Relaxed surfaces of Zr6CN2 (P42/mnm)

Miller indices refer to the conventional cell with roughly a = 5.4 Å, c = 10.0 Å. A slab's termination, or an adsorbate's site, needn't be the most stable one. Unless it was free, the lattice is the bulk crystal's, which may come from another functional.

A (001) slab with CO added as an adsorbate (3 C, 4 N, 1 O and 12 Zr atoms), relaxed in RPBE with the first 9 atoms held:
20
Lattice="5.4776 0 0 0 5.4776 0 0 0 23.4317" pbc="T T F"
N 0 0 6.427
Zr 1.481 1.481 6.372
Zr 3.996 3.996 6.372
C 2.739 2.739 7.833
Zr 4.355 1.123 7.999
Zr 1.123 4.355 7.999
Zr 1.619 1.619 9.615
Zr 3.858 3.858 9.615
N 0 0 9.671
Zr 4.383 1.151 11.327
N 2.703 2.723 11.276
Zr 1.067 4.334 11.31
Zr 3.789 3.925 12.813
C 0.051 0.011 13.028
Zr 1.723 1.584 13.047
Zr 4.391 1.246 14.679
N 2.904 3.103 14.738
Zr 0.879 4.103 14.661
C 4.175 3.514 15.14
O 4.421 4.788 15.75

A (001) slab with CO added as an adsorbate (3 C, 4 N, 1 O and 12 Zr atoms), relaxed in RPBE with the first 9 atoms held:
20
Lattice="5.4776 0 0 0 5.4776 0 0 0 23.4317" pbc="T T F"
N 0 0 6.427
Zr 1.481 1.481 6.372
Zr 3.996 3.996 6.372
C 2.739 2.739 7.833
Zr 4.355 1.123 7.999
Zr 1.123 4.355 7.999
Zr 1.619 1.619 9.615
Zr 3.858 3.858 9.615
N 0 0 9.671
Zr 4.364 1.114 11.296
N 2.737 2.741 11.302
Zr 1.11 4.368 11.3
Zr 1.616 1.6 12.945
Zr 3.878 3.861 12.945
C 5.477 0.001 13.013
N 2.786 2.691 14.407
Zr 1.221 4.257 14.618
Zr 4.283 1.194 14.737
C 0.141 5.337 16.119
O 4.887 0.591 16.814

A (001) slab with CO added as an adsorbate (3 C, 4 N, 1 O and 12 Zr atoms), relaxed in RPBE with the first 9 atoms held:
20
Lattice="5.4776 0 0 0 5.4776 0 0 0 23.4317" pbc="T T F"
N 0 0 6.427
Zr 1.481 1.481 6.372
Zr 3.996 3.996 6.372
C 2.739 2.739 7.833
Zr 4.355 1.123 7.999
Zr 1.123 4.355 7.999
Zr 1.619 1.619 9.615
Zr 3.858 3.858 9.615
N 0 0 9.671
Zr 4.359 1.108 11.308
N 2.772 2.754 11.284
Zr 1.111 4.34 11.318
Zr 1.647 1.613 12.854
C 0.04 0.041 13.02
Zr 3.834 3.915 13.051
N 2.596 2.405 14.515
Zr 4.346 1.278 14.685
Zr 1.11 4.144 14.658
O 3.333 4.865 15.253
C 4.6 4.347 15.375

A (001) slab (2 C, 4 N and 12 Zr atoms), relaxed in RPBE with the first 9 atoms held:
18
Lattice="5.4776 0 0 0 5.4776 0 0 0 23.4317" pbc="T T F"
N 0 0 6.427
Zr 1.481 1.481 6.372
Zr 3.996 3.996 6.372
C 2.739 2.739 7.833
Zr 4.355 1.123 7.999
Zr 1.123 4.355 7.999
Zr 1.619 1.619 9.615
Zr 3.858 3.858 9.615
N 0 0 9.671
Zr 4.358 1.121 11.316
N 2.739 2.739 11.262
Zr 1.122 4.359 11.318
Zr 1.614 1.616 12.934
Zr 3.861 3.862 12.933
C 5.476 0.001 13.098
N 2.74 2.739 14.502
Zr 4.221 1.255 14.557
Zr 1.256 4.22 14.556
